Relaxed structures from a DFT study of these cases:
- an O vacancy with added 2 F near the interface of amorphous HfO2 on amorphous InGa3Zn2O8
- an O vacancy near the interface of amorphous HfO2 on amorphous InGa3Zn2O8

They can include metastable forms and reference structures, such as a clean host or a free molecule. Learned potentials proposed many of the starting structures, and made any amorphous part.

A periodic cell (F2Ga30Hf40In10O159Zn20, charge +2), relaxed in r2SCAN:
261
Lattice="11 0 0 0 11 0 0 0 25.96" pbc="T T T"
O 6.329 8.361 0.002
Ga 0.867 4.844 0.235
O 0.624 1.318 0.361
Ga 1.821 9.341 0.559
O 4.518 5.731 0.72
O 4.277 10.989 0.656
O 0.634 7.96 0.751
O 3.472 8.466 0.907
Zn 4.751 1.89 1.005
O 10.263 5.826 0.953
In 9.699 2.462 1.1
O 7.668 9.962 1.346
O 1.835 5.508 1.712
O 7.177 5.89 1.722
Zn 7.26 0.862 1.754
Zn 7.085 7.98 1.812
In 9.756 9.848 1.853
O 0.995 10.352 1.913
Ga 1.377 1.311 2.118
Zn 5.723 4.582 2.103
Ga 4.502 9.79 2.104
O 3.135 2.034 2.173
O 6.202 2.626 2.154
Ga 0.493 6.781 2.277
O 9.068 7.797 2.329
O 0.561 3.054 2.358
O 9.304 0.886 2.474
In 3.455 6.787 2.465
O 8.848 3.729 2.555
Ga 8.884 5.607 2.552
Zn 2.642 3.847 2.705
O 5.232 8.098 2.847
O 5.752 0.073 3.01
O 1.678 7.883 3.157
O 4.244 4.921 3.37
O 3.314 10.19 3.456
O 10.575 5.802 3.565
Zn 4.035 1.028 3.713
Zn 7.531 2.869 3.66
Ga 1.471 9.698 3.708
Ga 0.166 4.08 3.882
O 1.142 0.794 4.032
O 10.274 9.678 3.997
O 8.155 6.064 4.304
In 10.054 0.827 4.503
In 9.047 7.966 4.489
Ga 6.726 10.681 4.506
O 1.897 4.286 4.557
Ga 5.455 7.905 4.698
O 7.095 8.914 4.686
O 3.482 6.941 4.828
O 7.992 1.018 4.947
O 10.197 2.987 5.005
O 6.595 3.557 5.147
Ga 3.468 5.084 5.144
O 3.676 2.015 5.26
Ga 7.194 5.201 5.576
O 1.598 9.399 5.56
O 5.879 6.461 5.711
O 5.858 0.284 6.014
In 1.874 1.323 5.981
Ga 2.756 8.108 6.029
Zn 5.035 2.929 6.218
O 4.561 8.754 6.319
O 10.796 0.373 6.544
O 9.694 7.949 6.46
Zn 10.996 9.351 6.646
Ga 7.429 1.188 6.782
Ga 10.353 3.441 6.774
O 4.058 4.582 6.82
Ga 4.703 10.438 7.131
O 10.461 5.209 7.187
O 0.998 2.747 7.253
O 7.882 5.21 7.315
O 2.991 0.08 7.358
Zn 5.62 7.276 7.388
O 6.273 2.352 7.648
O 9.034 2.353 7.588
Ga 9.056 6.646 7.593
O 1.988 7.511 7.588
O 8.263 10.807 7.794
Zn 0.921 5.923 8.043
Ga 9.902 0.65 8.182
O 7.352 7.702 8.234
O 0.328 9.843 8.64
Ga 4.16 4.725 8.75
O 5.705 10.464 8.676
In 7.625 3.63 8.77
O 4.503 6.744 8.86
Ga 7.397 9.476 8.86
Ga 2.134 10.433 8.854
Zn 1.703 2.69 8.952
O 3.699 2.923 9.081
O 10.109 6.916 9.187
Zn 5.418 1.623 9.261
Ga 2.816 7.481 9.294
O 2.301 5.528 9.388
O 5.944 4.703 9.532
O 3.381 9.267 9.554
O 1.798 0.873 9.893
Ga 10.635 8.655 9.932
O 9.91 1.039 10.017
In 6.304 6.701 10.138
O 8.891 9.403 10.137
O 7.13 2.077 10.251
O 8.834 4.168 10.486
O 1.313 7.812 10.461
O 6.391 8.889 10.495
Ga 4.824 9.991 10.606
Ga 9.49 5.879 10.658
O 4.617 0.813 10.794
O 1.189 3.276 10.759
Zn 0.383 0.243 11.041
Ga 8.329 0.908 11.004
In 3.21 2.238 11.147
Ga 1.843 5.057 11.198
O 8.122 6.906 11.222
O 3.542 4.311 11.443
O 10.973 5.434 11.63
Ga 7.911 8.817 11.691
Zn 7.44 3.438 11.834
O 0.001 9.502 11.813
O 5.135 6.751 11.861
In 10.475 3.122 12.027
O 7.639 10.703 12.25
Ga 1.21 8.017 12.316
O 4.579 9.568 12.369
O 8.75 1.969 12.495
Ga 4.799 5.101 12.466
O 2.097 0.893 12.613
O 2.025 6.317 12.742
O 0.623 1.088 12.869
O 6.146 4.015 13.043
Zn 5.633 8.146 13.123
F 3.951 2.585 13.355
O 7.568 8.322 13.447
O 1.129 3.69 13.48
O 10.605 7.553 13.531
O 9.502 4.317 13.578
Zn 3.367 10.258 13.569
O 2.24 8.662 13.736
Hf 0.185 5.529 13.778
Zn 10.521 9.589 13.761
Hf 7.569 0.538 14.154
Hf 2.125 2.137 14.31
O 4.236 5.403 14.274
Zn 8.814 7.317 14.525
Hf 3.088 7.056 14.657
F 6.12 2.016 14.784
O 9.087 10.495 14.81
O 4.871 8.027 14.92
O 3.368 0.486 14.995
Hf 5.198 3.843 15.067
O 0.579 10.302 15.244
O 8.741 1.982 15.26
O 1.555 5.852 15.287
O 6.189 10.545 15.329
Hf 8.779 4.042 15.528
O 6.996 4.888 15.505
O 9.932 5.773 15.517
O 3.185 3.18 15.695
O 0.872 1.83 15.864
Hf 10.175 0.761 16.096
O 7.963 7.672 16.229
Hf 6.231 8.694 16.289
O 2.644 7.861 16.579
Hf 4.423 0.318 16.669
Hf 1.15 9.295 16.782
O 10.738 7.829 16.872
O 10.952 3.892 16.956
Hf 0.447 5.922 16.979
O 5.374 3.911 17.101
Hf 1.888 2.998 17.315
O 5.464 7.109 17.51
O 8.443 4.222 17.553
O 4.872 9.591 17.558
O 10.389 10.252 17.593
O 2.535 10.486 17.638
O 5.973 1.124 17.69
Hf 6.77 5.504 17.733
O 9.562 1.659 17.865
Hf 8.993 8.362 17.917
O 3.529 1.847 17.971
O 2.086 4.913 17.966
O 7.445 9.646 17.957
Hf 3.715 7.985 18.428
O 1.045 1.754 18.73
Hf 5.321 2.803 18.842
Hf 9.994 3.554 18.811
O 8.131 6.742 18.76
O 10.687 5.708 18.878
O 1.66 7.708 19.026
Hf 10.218 0.417 19.315
Hf 6.602 0.022 19.364
O 6.064 4.726 19.42
Hf 2.746 0.506 19.473
O 3.784 6.352 19.613
O 10.048 8.333 19.649
O 7.02 2.076 19.834
Hf 1.725 5.688 19.897
O 4.716 0.921 20.046
O 3.583 9.409 19.97
O 0.939 10.582 20.041
O 8.801 4.42 20.156
O 8.498 10.782 20.165
O 0.74 3.93 20.25
O 9.912 2.06 20.497
O 4.202 3.39 20.456
Hf 9.399 6.372 20.46
Hf 0.815 8.689 20.686
O 6.26 9.797 21.012
O 2.359 1.61 21.205
Hf 4.711 5.28 21.179
O 0.358 6.695 21.297
Hf 7.648 3.255 21.375
O 8.115 7.657 21.383
Hf 0.585 2.425 21.561
O 2.633 5.564 21.714
Hf 4.431 9.039 21.845
Hf 8.174 9.6 21.889
O 6.604 4.871 21.984
O 5.316 7.164 21.962
O 10.341 9.549 21.965
Hf 4.23 2.015 22.078
O 2.33 8.378 22.079
O 9.068 5.551 22.397
O 6.239 2.123 22.527
O 4.206 10.948 22.517
O 4.231 3.981 22.921
Hf 7.231 6.637 22.95
O 8.7 2.803 23.029
Hf 1.659 6.711 23.107
O 0.437 0.979 23.235
O 0.481 3.556 23.156
O 7.26 8.668 23.535
O 8.723 10.739 23.548
Hf 10.734 10.187 23.829
O 0.316 8.189 23.921
O 3.181 1.705 24.048
Hf 9.618 4.417 23.969
O 4.297 8.902 24.007
O 3.135 6.354 24.393
Hf 7.101 2.176 24.456
O 0.33 5.79 24.532
O 5.82 5.957 24.468
Hf 3.921 10.834 24.562
O 6.065 0.278 24.673
Hf 1.272 2.204 24.681
O 8.556 6.43 24.673
Hf 4.152 4.479 24.831
O 1.89 10.258 24.932
O 8.032 3.877 25.179
Hf 7.51 9.966 25.188
O 5.416 2.983 25.411
Hf 10.211 7.361 25.404
Hf 4.662 7.459 25.375
O 10.683 3.49 25.546
O 2.337 3.834 25.497
O 9.644 9.405 25.564
Zn 7.208 5.482 25.835
O 8.192 1.221 25.9

A periodic cell (F2Ga30Hf40In10O159Zn20, charge +2), relaxed in r2SCAN:
261
Lattice="11 0 0 0 11 0 0 0 25.96" pbc="T T T"
O 6.313 8.333 0.001
Ga 0.842 4.777 0.283
O 0.62 1.297 0.362
Ga 1.81 9.31 0.562
O 4.51 5.697 0.739
O 4.263 10.976 0.663
O 0.6 7.951 0.775
O 3.467 8.442 0.914
Zn 4.744 1.874 1.009
O 10.254 5.782 0.98
In 9.661 2.45 1.084
O 7.66 9.94 1.339
Zn 7.245 0.841 1.73
O 1.837 5.507 1.719
O 7.177 5.877 1.724
Zn 7.09 7.966 1.806
In 9.764 9.835 1.825
O 1.008 10.344 1.905
Ga 1.382 1.318 2.102
O 6.196 2.628 2.144
Zn 5.714 4.581 2.121
Ga 4.504 9.785 2.107
O 3.142 2.04 2.186
O 0.572 3.08 2.317
Ga 0.497 6.776 2.289
O 9.077 7.793 2.315
O 9.308 0.87 2.443
In 3.453 6.799 2.476
O 8.853 3.721 2.565
Ga 8.884 5.602 2.556
Zn 2.67 3.854 2.723
O 5.245 8.101 2.852
O 5.753 0.076 3.001
O 1.677 7.88 3.176
O 4.246 4.96 3.398
O 3.32 10.183 3.463
Zn 7.515 2.866 3.648
O 10.572 5.811 3.581
Zn 4.029 1.022 3.725
Ga 1.469 9.7 3.7
Ga 0.184 4.09 3.852
O 1.146 0.808 4.007
O 10.297 9.687 3.975
O 8.154 6.104 4.293
In 10.064 0.846 4.465
In 9.081 7.986 4.482
Ga 6.758 10.707 4.484
O 1.902 4.321 4.554
Ga 5.485 7.929 4.7
O 7.128 8.944 4.689
O 7.999 1.088 4.882
O 3.49 7.004 4.861
O 10.245 3.002 4.994
O 6.562 3.611 5.106
Ga 3.442 5.154 5.156
O 3.647 1.995 5.282
Ga 7.204 5.231 5.564
O 1.64 9.472 5.572
O 5.894 6.493 5.734
O 5.884 0.354 5.968
In 1.866 1.242 5.995
Ga 2.811 8.194 6.068
Zn 4.987 2.994 6.182
O 4.622 8.812 6.315
O 10.803 0.369 6.501
O 9.752 7.989 6.457
Ga 7.426 1.323 6.716
Ga 10.416 3.51 6.745
Zn 0.058 9.378 6.697
O 4.014 4.644 6.834
Ga 4.785 10.497 7.11
O 10.578 5.266 7.18
O 0.981 2.675 7.282
O 7.967 5.245 7.27
O 3.07 0.075 7.41
Zn 5.671 7.338 7.4
O 9.03 2.458 7.5
O 6.253 2.46 7.575
Ga 9.132 6.668 7.574
O 2.074 7.629 7.663
O 8.272 10.902 7.681
Ga 9.884 0.8 8.066
Zn 0.997 6.023 8.082
O 7.41 7.742 8.234
Ga 4.203 4.827 8.745
O 0.52 9.86 8.655
O 5.759 10.494 8.67
In 7.627 3.729 8.771
Ga 7.469 9.554 8.756
Zn 1.839 2.731 8.906
O 4.565 6.887 8.899
Ga 2.289 10.473 8.954
O 3.788 3.01 9.109
Zn 5.456 1.693 9.215
O 10.192 6.949 9.172
O 2.398 5.634 9.424
Ga 2.888 7.584 9.386
O 5.965 4.838 9.483
O 1.928 0.955 9.919
O 10.001 1.136 9.873
Ga 10.726 8.694 9.868
O 3.453 9.343 9.873
O 7.177 2.119 10.036
O 8.984 9.419 9.956
In 6.385 6.775 10.154
O 8.791 4.367 10.458
O 1.334 7.853 10.549
O 6.439 8.927 10.497
O 1.374 3.368 10.726
Ga 9.565 5.994 10.689
Ga 5.01 10.113 10.706
O 4.707 0.896 10.812
Zn 0.416 0.316 10.898
Ga 8.427 1.2 10.897
In 3.3 2.317 11.182
Ga 1.954 5.17 11.224
O 8.219 7.056 11.311
O 3.633 4.388 11.507
Ga 8.033 8.964 11.543
O 0.051 5.43 11.617
O 10.972 9.608 11.777
In 10.697 3.212 11.932
O 5.242 6.795 11.932
O 7.777 10.844 11.952
O 9.024 2.184 12.322
Zn 7.891 3.845 12.265
Ga 1.168 8.134 12.408
Ga 4.916 5.12 12.531
O 2.181 0.909 12.641
O 5.183 10.015 12.702
O 0.695 1.095 12.77
O 2.038 6.372 12.796
O 6.216 3.986 13.097
Zn 5.723 8.118 13.2
F 3.981 2.568 13.419
O 7.592 8.768 13.408
O 1.049 3.681 13.549
O 9.319 4.675 13.477
O 10.661 7.587 13.52
Zn 10.358 10.274 13.479
Zn 3.508 10.29 13.595
O 2.434 8.708 13.663
Hf 0.188 5.578 13.815
Hf 6.984 10.899 13.877
O 4.247 5.301 14.312
Hf 2.108 2.12 14.377
Zn 8.994 7.764 14.466
F 6.239 1.766 14.561
Hf 3.126 6.995 14.652
O 8.835 10.808 14.65
O 4.952 7.86 14.944
O 3.317 0.461 15.072
Hf 5.223 3.712 15.061
O 0.393 10.367 15.086
O 9.085 2.396 15.223
O 1.617 5.811 15.306
Hf 8.75 4.271 15.5
O 5.886 10.305 15.477
O 6.86 4.926 15.569
O 10.092 5.778 15.594
O 3.164 3.162 15.729
O 0.881 1.781 15.92
Hf 10.025 0.914 16.025
O 8.018 7.807 16.087
O 2.604 7.875 16.547
Hf 6.172 8.524 16.483
Hf 1.065 9.371 16.598
Hf 4.32 0.163 16.775
O 10.784 7.846 16.852
O 5.39 3.721 17.114
O 0.046 3.912 17.067
Hf 0.584 5.957 17.057
Hf 1.872 2.969 17.369
O 8.432 4.238 17.539
O 10.348 10.254 17.526
O 5.376 6.967 17.554
O 5.887 1.001 17.701
O 2.448 10.397 17.652
Hf 6.707 5.361 17.79
O 4.849 9.491 17.818
O 9.467 1.662 17.852
Hf 9.025 8.322 17.898
O 3.459 1.749 18.01
O 2.174 4.884 18.042
O 7.423 9.549 17.983
Hf 3.592 7.908 18.473
O 8.099 6.711 18.672
O 0.974 1.699 18.761
Hf 9.959 3.541 18.796
Hf 5.244 2.679 18.878
O 10.664 5.673 18.894
O 1.59 7.54 19.004
Hf 10.13 0.378 19.264
Hf 6.517 10.896 19.371
Hf 2.63 0.447 19.518
O 6.005 4.598 19.468
O 10.044 8.296 19.633
O 3.762 6.344 19.717
O 6.944 1.964 19.834
Hf 1.696 5.588 19.972
O 3.3 9.334 20.046
O 4.626 0.824 20.068
O 8.741 4.403 20.15
O 0.808 10.569 20.097
O 8.435 10.706 20.157
O 0.678 3.859 20.269
O 9.806 2.02 20.48
O 4.12 3.323 20.481
Hf 9.379 6.343 20.451
Hf 0.86 8.639 20.657
O 6.176 9.692 21.011
O 2.288 1.553 21.238
Hf 4.686 5.206 21.232
Hf 7.614 3.173 21.337
O 0.339 6.661 21.306
O 8.04 7.592 21.337
Hf 0.488 2.331 21.563
O 2.594 5.481 21.778
Hf 4.354 8.96 21.883
Hf 8.15 9.526 21.872
O 6.595 4.806 21.999
O 5.272 7.096 22.014
O 10.308 9.42 21.976
Hf 4.177 1.951 22.091
O 2.278 8.314 22.152
O 9.074 5.545 22.399
O 6.196 2.067 22.514
O 4.152 10.883 22.527
O 4.216 3.923 22.947
Hf 7.212 6.582 22.95
O 8.662 2.77 23.009
O 0.435 3.497 23.141
Hf 1.609 6.645 23.147
O 0.39 0.919 23.243
O 7.26 8.605 23.533
O 8.697 10.685 23.521
Hf 10.698 10.112 23.813
Hf 9.592 4.378 23.958
O 0.292 8.126 23.967
O 4.283 8.856 24.017
O 3.153 1.657 24.052
Hf 7.069 2.137 24.436
O 3.111 6.314 24.421
O 5.805 5.907 24.483
O 0.298 5.731 24.567
Hf 3.896 10.791 24.573
O 6.042 0.235 24.66
Hf 1.242 2.163 24.67
O 8.535 6.374 24.683
Hf 4.125 4.44 24.849
O 1.878 10.212 24.93
O 8.016 3.824 25.181
Hf 7.492 9.928 25.176
O 5.397 2.942 25.406
Hf 10.179 7.308 25.435
Hf 4.653 7.411 25.384
O 10.656 3.448 25.536
O 2.31 3.787 25.511
O 9.615 9.366 25.554
Zn 7.192 5.424 25.845
O 8.168 1.182 25.88

A periodic cell (F2Ga30Hf40In10O159Zn20, charge +1, net moment 1 μB), relaxed in r2SCAN:
261
Lattice="11 0 0 0 11 0 0 0 25.96" pbc="T T T"
Ga 0.866 4.84 0.212
O 0.632 1.307 0.346
Ga 1.814 9.334 0.546
O 4.515 5.724 0.704
O 4.265 10.97 0.655
O 0.611 7.964 0.765
O 10.255 5.816 0.946
O 3.462 8.444 0.894
Zn 4.748 1.869 1.006
In 9.719 2.432 1.094
O 7.659 9.946 1.34
Zn 7.259 0.841 1.746
O 1.822 5.48 1.702
O 7.159 5.86 1.722
Zn 7.062 7.958 1.816
In 9.748 9.817 1.852
O 0.991 10.329 1.916
Ga 1.371 1.267 2.119
O 6.207 2.592 2.148
Zn 5.716 4.547 2.113
Ga 4.479 9.757 2.098
O 3.125 1.999 2.17
Ga 0.484 6.753 2.275
O 9.039 7.77 2.327
O 0.555 3.007 2.368
O 9.309 0.857 2.478
O 8.858 3.703 2.547
Ga 8.873 5.584 2.539
In 3.446 6.749 2.455
Zn 2.615 3.808 2.705
O 5.201 8.058 2.858
O 5.73 0.036 2.99
O 1.676 7.849 3.148
O 4.22 4.88 3.362
O 3.3 10.15 3.462
O 10.563 5.769 3.559
Zn 4.015 0.985 3.712
Zn 7.551 2.824 3.653
Ga 1.463 9.652 3.731
Ga 0.134 4.039 3.882
O 1.132 0.736 4.049
O 10.261 9.628 3.993
O 8.139 6.027 4.291
In 10.038 0.773 4.517
In 9.023 7.927 4.497
Ga 6.696 10.625 4.484
O 1.867 4.237 4.553
Ga 5.407 7.861 4.718
O 7.062 8.86 4.676
O 3.429 6.872 4.847
O 7.959 0.96 4.935
O 10.172 2.94 5.004
O 6.558 3.538 5.089
O 3.638 1.989 5.24
Ga 3.433 5.026 5.152
Ga 7.166 5.168 5.551
O 1.57 9.302 5.585
O 5.848 6.416 5.72
O 5.806 0.203 5.988
In 1.86 1.267 6.002
Ga 2.7 7.993 6.095
Zn 5.019 2.891 6.161
O 4.511 8.659 6.331
O 10.769 0.31 6.542
O 9.656 7.882 6.47
Zn 10.965 9.281 6.674
Ga 7.383 1.083 6.777
Ga 10.336 3.371 6.781
O 4.037 4.524 6.833
Ga 4.676 10.338 7.128
O 10.426 5.126 7.235
O 0.98 2.679 7.271
O 7.846 5.146 7.287
O 2.983 0.039 7.372
Zn 5.573 7.187 7.427
O 8.991 2.279 7.55
O 6.218 2.285 7.585
Ga 9.021 6.586 7.624
O 1.945 7.383 7.653
O 8.239 10.705 7.758
Ga 9.857 0.571 8.18
Zn 0.831 5.848 8.197
O 7.318 7.583 8.255
O 0.31 9.791 8.635
O 5.715 10.29 8.63
In 7.598 3.563 8.692
Ga 4.121 4.669 8.768
O 4.458 6.638 8.91
Ga 7.39 9.362 8.852
Ga 2.109 10.37 8.863
Zn 1.626 2.676 9.004
Zn 5.296 1.577 9.172
O 3.637 2.91 9.161
O 10.116 6.85 9.201
Ga 2.723 7.387 9.406
O 2.257 5.471 9.537
O 3.353 9.15 9.453
O 5.924 4.585 9.612
O 1.777 0.806 9.907
O 9.821 0.981 9.986
Ga 10.65 8.653 9.996
O 7.029 1.992 10.103
O 8.869 9.239 10.097
In 6.221 6.599 10.229
O 8.746 4.139 10.464
O 6.35 8.796 10.54
O 4.487 0.642 10.586
O 1.263 7.845 10.616
Ga 4.756 9.841 10.559
Ga 9.461 5.851 10.679
O 1.025 3.177 10.754
Ga 8.252 0.939 10.978
Zn 0.399 0.392 11.118
In 3.121 2.055 11.216
O 8.053 6.811 11.246
Ga 1.735 4.883 11.312
Zn 7.065 3.446 11.571
O 10.923 5.371 11.647
O 3.366 4.072 11.737
Ga 7.899 8.712 11.696
O 10.945 9.58 11.861
In 10.154 3.171 12.029
O 5.051 6.584 11.955
O 7.934 10.603 12.226
O 4.296 9.317 12.276
O 8.216 2.09 12.489
Ga 1 8.086 12.54
O 10.723 1.203 12.716
Ga 4.583 5.004 12.66
O 2.019 6.355 12.826
O 2.512 1.119 12.95
F 5.415 0.97 13.039
O 5.982 3.871 13.046
Zn 5.538 8.089 13.135
Zn 9.815 10.492 13.204
O 0.943 3.659 13.406
O 10.408 7.399 13.383
O 7.454 8.278 13.445
Zn 3.663 10.634 13.407
O 9.394 4.46 13.622
Hf 0.167 5.549 13.828
Hf 7.134 0.871 13.998
Hf 1.125 1.851 14.196
O 1.87 8.564 14.184
O 4.278 5.239 14.507
Zn 8.733 7.259 14.495
Hf 3.121 6.96 14.716
O 8.65 10.769 14.807
O 4.891 7.99 14.972
O 7.42 2.533 15.13
Hf 5.788 3.94 15.127
O 10.22 2.322 15.215
O 3.186 10.55 15.246
O 0.398 10.992 15.221
O 1.611 5.726 15.326
F 4.733 2.155 15.375
O 5.96 10.731 15.38
O 7.243 5.24 15.49
Hf 9.042 3.97 15.584
O 10.045 5.824 15.632
O 2.161 2.311 15.816
Hf 1.557 9.539 16.056
Hf 9.735 0.682 16.185
O 7.919 7.718 16.262
Hf 6.209 8.884 16.313
Hf 4.304 0.482 16.612
O 2.69 7.761 16.629
O 10.957 8.105 16.694
Hf 0.618 6.184 17.008
O 0.033 3.958 17.068
O 5.507 4.182 17.179
Hf 1.847 3.099 17.528
O 8.449 4.314 17.546
Hf 6.983 5.829 17.532
O 5.495 7.305 17.563
O 10.275 10.348 17.633
O 5.98 1.221 17.701
O 4.926 9.79 17.723
O 2.462 10.484 17.658
Hf 9.181 8.501 17.794
O 7.559 9.778 17.847
O 9.38 1.768 17.912
O 2.217 5.051 17.998
O 3.55 1.975 18.074
Hf 3.71 8.079 18.417
O 0.936 1.722 18.693
O 8.258 6.884 18.711
Hf 5.398 2.869 18.782
Hf 9.944 3.639 18.802
O 10.722 5.795 18.854
O 1.673 7.659 19.054
Hf 6.56 0.027 19.287
Hf 10.181 0.471 19.31
O 6.128 4.992 19.369
Hf 2.74 0.492 19.469
O 10.106 8.43 19.609
O 3.84 6.473 19.676
O 7.014 2.151 19.843
Hf 1.753 5.731 19.905
O 3.396 9.477 20.03
O 4.72 0.93 20.067
O 8.744 4.538 20.133
O 0.771 3.933 20.167
O 0.885 10.733 20.201
O 8.446 10.845 20.18
O 4.349 3.47 20.426
Hf 9.442 6.462 20.428
O 9.842 2.166 20.524
Hf 0.903 8.76 20.615
O 6.217 9.757 20.943
O 2.406 1.721 21.151
Hf 4.704 5.356 21.22
O 0.376 6.764 21.298
Hf 7.746 3.231 21.38
O 8.109 7.676 21.358
Hf 0.591 2.437 21.525
O 2.636 5.575 21.731
O 6.638 4.887 21.878
Hf 4.418 9.064 21.855
Hf 8.159 9.621 21.852
Hf 4.284 2.035 22.018
O 5.329 7.193 22.021
O 10.311 9.512 21.968
O 2.331 8.406 22.118
O 9.098 5.565 22.394
O 6.288 2.15 22.531
O 4.228 10.973 22.515
O 4.254 3.989 22.909
Hf 7.254 6.646 22.931
O 8.74 2.789 23.072
O 0.493 3.557 23.123
Hf 1.639 6.744 23.099
O 0.448 0.974 23.195
O 7.266 8.67 23.519
O 8.703 10.752 23.531
Hf 10.708 10.19 23.791
O 0.318 8.202 23.947
O 3.186 1.718 24.035
Hf 9.623 4.43 23.971
O 4.309 8.924 24.004
O 5.823 5.944 24.442
O 3.129 6.356 24.383
Hf 7.116 2.181 24.465
O 0.325 5.796 24.531
Hf 3.919 10.857 24.56
O 6.069 0.285 24.687
Hf 1.275 2.192 24.655
O 8.548 6.44 24.671
Hf 4.149 4.467 24.82
O 1.903 10.265 24.929
O 8.023 3.896 25.17
Hf 7.504 9.952 25.176
Hf 4.655 7.45 25.35
O 5.413 2.979 25.418
Hf 10.201 7.367 25.406
O 10.688 3.48 25.533
O 2.331 3.829 25.479
O 9.624 9.406 25.551
Zn 7.187 5.492 25.827
O 8.209 1.223 25.906
O 6.33 8.338 25.956
